Relaxed surfaces of YbPdZn (Pnma)

Miller indices refer to the conventional cell with roughly a = 7.0 Å, b = 4.4 Å, c = 7.8 Å. A slab's termination, or an adsorbate's site, needn't be the most stable one. Unless it was free, the lattice is the bulk crystal's, which may come from another functional.

A (210) slab (12 Pd, 12 Yb and 12 Zn atoms), relaxed in RPBE:
36
Lattice="8.0062 0 0 0 11.2774 0 0 0 22.4636" pbc="T T F"
Pd 0.966 0.388 7.828
Pd 3.037 6.026 7.828
Yb 2.48 3.016 7.916
Yb 1.523 8.655 7.916
Zn 0.55 5.538 8.317
Zn 3.453 11.176 8.317
Zn 7.375 2.257 8.684
Zn 4.634 7.896 8.684
Yb 5.538 4.889 9.117
Yb 6.472 10.528 9.117
Pd 4.857 1.866 9.316
Pd 7.152 7.505 9.316
Pd 0.838 3.765 10.324
Pd 3.166 9.404 10.324
Yb 1.546 0.746 10.646
Yb 2.457 6.385 10.646
Zn 3.413 3.26 11.02
Zn 0.591 8.898 11.02
Zn 4.594 0.125 11.444
Zn 7.416 5.764 11.444
Yb 6.46 2.638 11.817
Yb 5.549 8.277 11.817
Pd 4.841 5.258 12.14
Pd 7.169 10.897 12.14
Pd 3.149 1.518 13.147
Pd 0.854 7.157 13.147
Yb 1.535 4.134 13.347
Yb 2.468 9.773 13.347
Zn 0.631 1.127 13.779
Zn 3.372 6.766 13.779
Zn 4.553 3.486 14.147
Zn 7.456 9.124 14.147
Yb 5.526 0.368 14.548
Yb 6.483 6.007 14.548
Pd 7.04 2.997 14.636
Pd 4.969 8.636 14.636

A (210) slab with H added as an adsorbate (1 H, 12 Pd, 12 Yb and 12 Zn atoms), relaxed in RPBE with the first 20 atoms held:
37
Lattice="8.0062 0 0 0 11.2774 0 0 0 22.4636" pbc="T T F"
Pd 0.966 0.388 6.578
Pd 3.037 6.026 6.578
Yb 2.48 3.016 6.666
Yb 1.523 8.655 6.666
Zn 0.55 5.538 7.067
Zn 3.453 11.176 7.067
Zn 7.375 2.257 7.434
Zn 4.634 7.896 7.434
Yb 5.538 4.889 7.867
Yb 6.472 10.528 7.867
Pd 4.857 1.866 8.066
Pd 7.152 7.505 8.066
Pd 0.838 3.765 9.074
Pd 3.166 9.404 9.074
Yb 1.546 0.746 9.396
Yb 2.457 6.385 9.396
Zn 3.413 3.26 9.77
Zn 0.591 8.898 9.77
Zn 4.594 0.125 10.194
Zn 7.416 5.764 10.194
Yb 6.453 2.637 10.566
Yb 5.543 8.261 10.556
Pd 4.852 5.254 10.871
Pd 7.154 10.885 10.912
Pd 3.132 1.551 11.863
Pd 0.896 7.141 11.889
Yb 1.525 4.133 12.102
Yb 2.472 9.792 12.16
Zn 0.614 1.136 12.518
Zn 3.408 6.742 12.532
Zn 7.426 9.073 12.848
Zn 4.551 3.497 12.887
Yb 5.471 0.369 13.299
Yb 6.501 6.003 13.279
Pd 7.032 2.999 13.394
Pd 4.931 8.658 13.419
H 3.955 10.011 14.031
